Relaxed surfaces of Pr3BiO6 (R-3)

Miller indices refer to the conventional cell with roughly a = 10.2 Å, c = 11.9 Å. A slab's termination, or an adsorbate's site, needn't be the most stable one. Unless it was free, the lattice is the bulk crystal's, which may come from another functional.

A (21-31) slab with H added as an adsorbate (12 Bi, 1 H, 72 O and 36 Pr atoms, net moment 1 μB), relaxed in r2SCAN with the first 79 atoms held:
121
Lattice="14.1557 0 0 -0.6517 15.6175 0 0 0 25.1692" pbc="T T F"
Bi 13.3 15.35 6.249
O 6.979 12.959 6.781
O -0.34 13.483 6.939
O 11.536 15.255 7.29
O 3.013 14.157 7.391
O 12.994 8.41 7.645
O 10.663 11.192 7.615
O 0.751 0.968 7.692
O 12.586 4.874 7.687
O 5.535 5.012 7.685
O 2.494 6.789 7.716
O 9.568 6.822 7.714
O 3.552 11.247 7.652
O 5.949 8.609 7.821
Pr 0.092 6.478 7.939
Pr 5.044 13.007 7.885
Pr 7.201 6.605 8.023
Pr 3.568 8.935 8.033
Pr 10.71 8.867 8.03
Bi 3.418 4.78 8.083
Bi 10.433 4.751 8.126
Pr 8.436 11.946 8.06
Pr 1.492 12.368 8.079
Pr 2.944 0.351 8.434
Pr 10.084 0.422 8.368
Pr 11.899 12.984 8.376
Pr 13.557 2.84 8.542
O 7.85 0.989 8.57
Pr 6.541 2.919 8.614
O 4.21 2.355 8.721
O 11.154 2.462 8.723
O 9.606 13.724 9.013
O 0.978 4.452 9.12
O 8.085 4.605 9.137
O 1.662 9.892 9.217
O 8.641 9.716 9.252
O 13.542 11.713 9.441
O 6.462 11.758 9.431
Bi 13.725 9.492 9.589
O 1.299 14.048 9.627
Bi 6.531 9.465 9.772
O 5.017 14.197 10.133
O 3.734 5.046 10.19
O 10.807 5.034 10.228
O -0.057 7.096 10.157
O 4.132 8.567 10.219
O 11.279 8.688 10.245
O 7 7.152 10.265
O 13.326 1.962 10.619
O 12.226 14.003 10.637
O 9.885 0.568 10.718
Pr 7.341 0.159 10.791
O 6.274 2.304 10.809
O 2.801 0.659 10.859
Pr -0.219 15.53 11.048
Pr 10.983 2.614 11.137
Pr 3.912 2.668 11.144
Pr 1.462 5.554 11.175
Pr 8.511 5.53 11.264
Bi 2.887 13.964 11.335
Bi 9.965 13.964 11.335
Pr 12.071 6.782 11.405
Pr 4.964 6.757 11.494
Pr 2.515 9.643 11.525
Pr 9.599 9.697 11.532
Pr 5.994 12.399 11.622
O 3.626 11.652 11.81
O 0.152 10.007 11.86
Pr 13.241 12.152 11.878
O 10.697 11.743 11.951
O 7.705 13.926 12.032
O 7.255 10.349 12.05
O 9.303 3.623 12.424
O 13.582 5.16 12.404
O 9.775 7.277 12.441
O 2.294 3.745 12.451
O 6.483 5.216 12.513
O 2.692 7.265 12.479
O 0.758 13.732 12.536
Bi -0.089 2.846 12.903
Bi 6.85 2.821 13.071
O 7.012 0.59 13.218
O 14.067 0.513 13.285
O 4.932 13.546 13.348
O 11.935 2.549 13.426
O 4.772 2.463 13.451
O 12.501 7.706 13.534
O 5.436 7.855 13.563
O 10.349 14.218 13.699
O 9.445 9.821 13.953
O 2.237 9.872 13.954
Pr -0.109 9.393 14.053
Pr 7.02 9.462 14.143
O 12.736 11.355 14.139
Pr 3.597 11.875 14.259
Pr 10.481 11.863 14.286
Pr 7.965 14.878 14.272
Bi 10.139 7.559 14.541
Pr 4.322 15.448 14.461
Pr 12.063 0.421 14.575
Pr 2.884 3.364 14.626
Pr 9.844 3.467 14.634
Pr 13.386 5.715 14.648
Bi 3 7.55 14.581
Pr 6.313 5.832 14.731
Pr 0.834 14.884 14.674
O 2.866 1.009 14.943
O 0.471 3.686 14.851
O 9.913 1.102 15.006
O 7.593 3.917 15.031
O 3.932 5.494 14.959
O 11.025 5.471 14.957
O 0.875 7.313 14.999
O 7.996 7.43 14.983
O 5.692 11.169 15.241
O 2.738 13.71 15.199
O 8.397 12.639 15.371
O 6.15 14.464 15.83
O 12.976 15.047 16.09
Bi 6.669 12.576 16.498
H 12.957 14.839 17.024

A (21-31) slab with H added as an adsorbate (12 Bi, 1 H, 72 O and 36 Pr atoms, net moment 1 μB), relaxed in r2SCAN with the first 79 atoms held:
121
Lattice="14.1557 0 0 -0.6517 15.6175 0 0 0 25.1692" pbc="T T F"
Bi 13.3 15.35 6.249
O 6.979 12.959 6.781
O -0.34 13.483 6.939
O 11.536 15.255 7.29
O 3.013 14.157 7.391
O 12.994 8.41 7.645
O 10.663 11.192 7.615
O 0.751 0.968 7.692
O 12.586 4.874 7.687
O 5.535 5.012 7.685
O 2.494 6.789 7.716
O 9.568 6.822 7.714
O 3.552 11.247 7.652
O 5.949 8.609 7.821
Pr 0.092 6.478 7.939
Pr 5.044 13.007 7.885
Pr 7.201 6.605 8.023
Pr 3.568 8.935 8.033
Pr 10.71 8.867 8.03
Bi 3.418 4.78 8.083
Bi 10.433 4.751 8.126
Pr 8.436 11.946 8.06
Pr 1.492 12.368 8.079
Pr 2.944 0.351 8.434
Pr 10.084 0.422 8.368
Pr 11.899 12.984 8.376
Pr 13.557 2.84 8.542
O 7.85 0.989 8.57
Pr 6.541 2.919 8.614
O 4.21 2.355 8.721
O 11.154 2.462 8.723
O 9.606 13.724 9.013
O 0.978 4.452 9.12
O 8.085 4.605 9.137
O 1.662 9.892 9.217
O 8.641 9.716 9.252
O 13.542 11.713 9.441
O 6.462 11.758 9.431
Bi 13.725 9.492 9.589
O 1.299 14.048 9.627
Bi 6.531 9.465 9.772
O 5.017 14.197 10.133
O 3.734 5.046 10.19
O 10.807 5.034 10.228
O -0.057 7.096 10.157
O 4.132 8.567 10.219
O 11.279 8.688 10.245
O 7 7.152 10.265
O 13.326 1.962 10.619
O 12.226 14.003 10.637
O 9.885 0.568 10.718
Pr 7.341 0.159 10.791
O 6.274 2.304 10.809
O 2.801 0.659 10.859
Pr -0.219 15.53 11.048
Pr 10.983 2.614 11.137
Pr 3.912 2.668 11.144
Pr 1.462 5.554 11.175
Pr 8.511 5.53 11.264
Bi 2.887 13.964 11.335
Bi 9.965 13.964 11.335
Pr 12.071 6.782 11.405
Pr 4.964 6.757 11.494
Pr 2.515 9.643 11.525
Pr 9.599 9.697 11.532
Pr 5.994 12.399 11.622
O 3.626 11.652 11.81
O 0.152 10.007 11.86
Pr 13.241 12.152 11.878
O 10.697 11.743 11.951
O 7.705 13.926 12.032
O 7.255 10.349 12.05
O 9.303 3.623 12.424
O 13.582 5.16 12.404
O 9.775 7.277 12.441
O 2.294 3.745 12.451
O 6.483 5.216 12.513
O 2.692 7.265 12.479
O 0.758 13.732 12.536
Bi -0.082 2.836 12.892
Bi 6.811 2.746 12.993
O 6.999 0.604 13.173
O 14.101 0.568 13.243
O 4.78 2.452 13.417
O 11.938 2.591 13.423
O 4.947 13.522 13.369
O 12.482 7.705 13.537
O 5.458 7.85 13.569
O 10.295 14.178 13.671
Pr -0.134 9.389 14.045
O 2.25 9.817 13.966
O 9.453 9.815 13.96
O 12.728 11.312 14.104
Pr 7.045 9.496 14.157
Pr 3.592 11.875 14.27
Pr 10.501 11.883 14.307
Pr 7.974 14.871 14.277
Bi 10.141 7.567 14.539
Pr 4.265 15.404 14.503
Pr 12.14 0.315 14.602
Pr 2.86 3.351 14.647
Pr 9.992 3.398 14.577
Pr 13.386 5.699 14.646
Bi 2.953 7.588 14.584
Pr 6.25 5.906 14.691
Pr 0.752 14.892 14.732
O 0.48 3.694 14.849
O 2.89 1.046 14.996
O 9.881 1.1 15.021
O 3.965 5.478 14.986
O 11.038 5.453 14.952
O 0.863 7.312 15.003
O 7.987 7.432 14.979
O 2.756 13.701 15.211
O 5.681 11.163 15.261
O 7.635 3.928 15.365
O 8.368 12.622 15.356
O 6.15 14.488 15.837
O 12.947 14.892 15.836
H 7.367 3.312 16.055
Bi 6.655 12.59 16.506

A (21-31) slab (12 Bi, 72 O and 36 Pr atoms), relaxed in r2SCAN with the first 79 atoms held:
120
Lattice="14.1557 0 0 -0.6517 15.6175 0 0 0 25.1692" pbc="T T F"
Bi 13.3 15.35 6.249
O 6.979 12.959 6.781
O -0.34 13.483 6.939
O 11.536 15.255 7.29
O 3.013 14.157 7.391
O 12.994 8.41 7.645
O 10.663 11.192 7.615
O 0.751 0.968 7.692
O 12.586 4.874 7.687
O 5.535 5.012 7.685
O 2.494 6.789 7.716
O 9.568 6.822 7.714
O 3.552 11.247 7.652
O 5.949 8.609 7.821
Pr 0.092 6.478 7.939
Pr 5.044 13.007 7.885
Pr 7.201 6.605 8.023
Pr 3.568 8.935 8.033
Pr 10.71 8.867 8.03
Bi 3.418 4.78 8.083
Bi 10.433 4.751 8.126
Pr 8.436 11.946 8.06
Pr 1.492 12.368 8.079
Pr 2.944 0.351 8.434
Pr 10.084 0.422 8.368
Pr 11.899 12.984 8.376
Pr 13.557 2.84 8.542
O 7.85 0.989 8.57
Pr 6.541 2.919 8.614
O 4.21 2.355 8.721
O 11.154 2.462 8.723
O 9.606 13.724 9.013
O 0.978 4.452 9.12
O 8.085 4.605 9.137
O 1.662 9.892 9.217
O 8.641 9.716 9.252
O 13.542 11.713 9.441
O 6.462 11.758 9.431
Bi 13.725 9.492 9.589
O 1.299 14.048 9.627
Bi 6.531 9.465 9.772
O 5.017 14.197 10.133
O 3.734 5.046 10.19
O 10.807 5.034 10.228
O -0.057 7.096 10.157
O 4.132 8.567 10.219
O 11.279 8.688 10.245
O 7 7.152 10.265
O 13.326 1.962 10.619
O 12.226 14.003 10.637
O 9.885 0.568 10.718
Pr 7.341 0.159 10.791
O 6.274 2.304 10.809
O 2.801 0.659 10.859
Pr -0.219 15.53 11.048
Pr 10.983 2.614 11.137
Pr 3.912 2.668 11.144
Pr 1.462 5.554 11.175
Pr 8.511 5.53 11.264
Bi 2.887 13.964 11.335
Bi 9.965 13.964 11.335
Pr 12.071 6.782 11.405
Pr 4.964 6.757 11.494
Pr 2.515 9.643 11.525
Pr 9.599 9.697 11.532
Pr 5.994 12.399 11.622
O 3.626 11.652 11.81
O 0.152 10.007 11.86
Pr 13.241 12.152 11.878
O 10.697 11.743 11.951
O 7.705 13.926 12.032
O 7.255 10.349 12.05
O 9.303 3.623 12.424
O 13.582 5.16 12.404
O 9.775 7.277 12.441
O 2.294 3.745 12.451
O 6.483 5.216 12.513
O 2.692 7.265 12.479
O 0.758 13.732 12.536
Bi -0.107 2.848 12.897
O 4.475 13.875 13.041
Bi 6.856 2.818 13.081
O 7.028 0.595 13.229
O 14.112 0.551 13.235
O 11.938 2.597 13.419
O 4.762 2.428 13.451
O 12.495 7.706 13.531
O 5.446 7.859 13.551
O 10.318 14.206 13.658
O 9.429 9.849 13.946
O 2.213 9.953 13.947
Pr -0.119 9.394 14.054
Pr 7.022 9.473 14.127
O 12.731 11.327 14.098
Pr 3.479 11.957 14.234
Pr 10.495 11.891 14.3
Pr 8.023 14.943 14.292
Bi 10.145 7.56 14.543
Pr 12.138 0.369 14.606
Pr 2.857 3.376 14.637
Pr 9.869 3.445 14.638
Pr 13.379 5.707 14.647
Bi 3.005 7.534 14.585
Pr 4.274 15.557 14.587
Pr 6.33 5.834 14.73
O 0.475 3.703 14.849
Pr 0.722 14.92 14.782
O 2.868 1.061 15.014
O 9.911 1.119 15.049
O 7.585 3.904 15.024
O 3.929 5.523 14.952
O 11.013 5.491 14.957
O 0.887 7.302 14.983
O 7.992 7.439 14.982
O 5.669 11.334 14.989
O 2.754 13.769 15.273
O 8.383 12.67 15.368
O 6.104 14.441 15.73
O 12.943 14.97 15.886
Bi 6.626 12.577 16.422

A (21-31) slab (12 Bi, 72 O and 36 Pr atoms), relaxed in HSE06+D4 with the first 79 atoms held:
120
Lattice="14.1557 0 0 -0.6517 15.6175 0 0 0 25.1692" pbc="T T F"
Bi 13.3 15.35 6.249
O 6.979 12.959 6.781
O -0.34 13.483 6.939
O 11.536 15.255 7.29
O 3.013 14.157 7.391
O 12.994 8.41 7.645
O 10.663 11.192 7.615
O 0.751 0.968 7.692
O 12.586 4.874 7.687
O 5.535 5.012 7.685
O 2.494 6.789 7.716
O 9.568 6.822 7.714
O 3.552 11.247 7.652
O 5.949 8.609 7.821
Pr 0.092 6.478 7.939
Pr 5.044 13.007 7.885
Pr 7.201 6.605 8.023
Pr 3.568 8.935 8.033
Pr 10.71 8.867 8.03
Bi 3.418 4.78 8.083
Bi 10.433 4.751 8.126
Pr 8.436 11.946 8.06
Pr 1.492 12.368 8.079
Pr 2.944 0.351 8.434
Pr 10.084 0.422 8.368
Pr 11.899 12.984 8.376
Pr 13.557 2.84 8.542
O 7.85 0.989 8.57
Pr 6.541 2.919 8.614
O 4.21 2.355 8.721
O 11.154 2.462 8.723
O 9.606 13.724 9.013
O 0.978 4.452 9.12
O 8.085 4.605 9.137
O 1.662 9.892 9.217
O 8.641 9.716 9.252
O 13.542 11.713 9.441
O 6.462 11.758 9.431
Bi 13.725 9.492 9.589
O 1.299 14.048 9.627
Bi 6.531 9.465 9.772
O 5.017 14.197 10.133
O 3.734 5.046 10.19
O 10.807 5.034 10.228
O -0.057 7.096 10.157
O 4.132 8.567 10.219
O 11.279 8.688 10.245
O 7 7.152 10.265
O 13.326 1.962 10.619
O 12.226 14.003 10.637
O 9.885 0.568 10.718
Pr 7.341 0.159 10.791
O 6.274 2.304 10.809
O 2.801 0.659 10.859
Pr -0.219 15.53 11.048
Pr 10.983 2.614 11.137
Pr 3.912 2.668 11.144
Pr 1.462 5.554 11.175
Pr 8.511 5.53 11.264
Bi 2.887 13.964 11.335
Bi 9.965 13.964 11.335
Pr 12.071 6.782 11.405
Pr 4.964 6.757 11.494
Pr 2.515 9.643 11.525
Pr 9.599 9.697 11.532
Pr 5.994 12.399 11.622
O 3.626 11.652 11.81
O 0.152 10.007 11.86
Pr 13.241 12.152 11.878
O 10.697 11.743 11.951
O 7.705 13.926 12.032
O 7.255 10.349 12.05
O 9.303 3.623 12.424
O 13.582 5.16 12.404
O 9.775 7.277 12.441
O 2.294 3.745 12.451
O 6.483 5.216 12.513
O 2.692 7.265 12.479
O 0.758 13.732 12.536
Bi -0.11 2.858 12.878
O 4.465 13.883 13.014
Bi 6.852 2.819 13.054
O 7.041 0.611 13.203
O 14.129 0.574 13.215
O 4.774 2.442 13.426
O 11.95 2.596 13.388
O 12.511 7.702 13.512
O 5.462 7.847 13.529
O 10.329 14.21 13.623
O 9.421 9.854 13.925
O 2.208 9.973 13.925
Pr -0.115 9.392 14.031
Pr 7.025 9.455 14.096
O 12.721 11.309 14.072
Pr 3.472 11.961 14.203
Pr 10.493 11.886 14.268
Pr 8.037 14.959 14.256
Bi 10.142 7.548 14.52
Pr 12.15 0.369 14.561
Pr 2.857 3.374 14.609
Pr 9.868 3.446 14.614
Pr 13.38 5.714 14.62
Bi 3.002 7.51 14.566
Pr 4.28 15.553 14.555
Pr 6.337 5.83 14.704
Pr 0.735 14.939 14.747
O 0.477 3.711 14.814
O 3.924 5.525 14.918
O 11.007 5.495 14.908
O 0.9 7.291 14.947
O 8.006 7.422 14.941
O 5.683 11.353 14.904
O 2.888 1.067 14.966
O 9.931 1.124 15.001
O 7.593 3.907 14.992
O 2.761 13.784 15.229
O 8.397 12.697 15.325
O 6.12 14.445 15.674
O 12.956 14.988 15.835
Bi 6.634 12.582 16.337

A (21-31) slab with H added as an adsorbate (12 Bi, 1 H, 72 O and 36 Pr atoms, net moment 1 μB), relaxed in HSE06+D4 with the first 79 atoms held:
121
Lattice="14.1557 0 0 -0.6517 15.6175 0 0 0 25.1692" pbc="T T F"
Bi 13.3 15.35 6.249
O 6.979 12.959 6.781
O -0.34 13.483 6.939
O 11.536 15.255 7.29
O 3.013 14.157 7.391
O 12.994 8.41 7.645
O 10.663 11.192 7.615
O 0.751 0.968 7.692
O 12.586 4.874 7.687
O 5.535 5.012 7.685
O 2.494 6.789 7.716
O 9.568 6.822 7.714
O 3.552 11.247 7.652
O 5.949 8.609 7.821
Pr 0.092 6.478 7.939
Pr 5.044 13.007 7.885
Pr 7.201 6.605 8.023
Pr 3.568 8.935 8.033
Pr 10.71 8.867 8.03
Bi 3.418 4.78 8.083
Bi 10.433 4.751 8.126
Pr 8.436 11.946 8.06
Pr 1.492 12.368 8.079
Pr 2.944 0.351 8.434
Pr 10.084 0.422 8.368
Pr 11.899 12.984 8.376
Pr 13.557 2.84 8.542
O 7.85 0.989 8.57
Pr 6.541 2.919 8.614
O 4.21 2.355 8.721
O 11.154 2.462 8.723
O 9.606 13.724 9.013
O 0.978 4.452 9.12
O 8.085 4.605 9.137
O 1.662 9.892 9.217
O 8.641 9.716 9.252
O 13.542 11.713 9.441
O 6.462 11.758 9.431
Bi 13.725 9.492 9.589
O 1.299 14.048 9.627
Bi 6.531 9.465 9.772
O 5.017 14.197 10.133
O 3.734 5.046 10.19
O 10.807 5.034 10.228
O -0.057 7.096 10.157
O 4.132 8.567 10.219
O 11.279 8.688 10.245
O 7 7.152 10.265
O 13.326 1.962 10.619
O 12.226 14.003 10.637
O 9.885 0.568 10.718
Pr 7.341 0.159 10.791
O 6.274 2.304 10.809
O 2.801 0.659 10.859
Pr -0.219 15.53 11.048
Pr 10.983 2.614 11.137
Pr 3.912 2.668 11.144
Pr 1.462 5.554 11.175
Pr 8.511 5.53 11.264
Bi 2.887 13.964 11.335
Bi 9.965 13.964 11.335
Pr 12.071 6.782 11.405
Pr 4.964 6.757 11.494
Pr 2.515 9.643 11.525
Pr 9.599 9.697 11.532
Pr 5.994 12.399 11.622
O 3.626 11.652 11.81
O 0.152 10.007 11.86
Pr 13.241 12.152 11.878
O 10.697 11.743 11.951
O 7.705 13.926 12.032
O 7.255 10.349 12.05
O 9.303 3.623 12.424
O 13.582 5.16 12.404
O 9.775 7.277 12.441
O 2.294 3.745 12.451
O 6.483 5.216 12.513
O 2.692 7.265 12.479
O 0.758 13.732 12.536
Bi -0.091 2.86 12.884
Bi 6.846 2.826 13.043
O 7.012 0.6 13.195
O 14.081 0.534 13.262
O 4.909 13.544 13.309
O 4.782 2.498 13.419
O 11.946 2.551 13.396
O 12.515 7.702 13.513
O 5.449 7.843 13.54
O 10.359 14.226 13.661
O 9.441 9.826 13.932
O 2.234 9.874 13.933
Pr -0.11 9.388 14.027
Pr 7.021 9.444 14.108
O 12.727 11.337 14.11
Pr 3.589 11.877 14.223
Pr 7.977 14.897 14.237
Pr 10.479 11.86 14.255
Pr 4.326 15.436 14.421
Pr 12.069 0.428 14.521
Bi 10.129 7.549 14.519
Pr 2.889 3.366 14.598
Pr 9.838 3.469 14.611
Pr 13.381 5.72 14.621
Bi 2.99 7.535 14.56
Pr 0.852 14.906 14.633
Pr 6.314 5.829 14.706
O 0.469 3.695 14.817
O 2.893 1.016 14.9
O 3.927 5.498 14.926
O 11.016 5.475 14.909
O 8.006 7.415 14.943
O 9.928 1.11 14.959
O 7.596 3.923 15.003
O 0.882 7.302 14.961
O 5.709 11.181 15.165
O 2.741 13.717 15.152
O 8.41 12.667 15.324
O 6.16 14.459 15.767
O 12.983 15.064 16.03
Bi 6.679 12.578 16.417
H 12.946 14.851 16.962
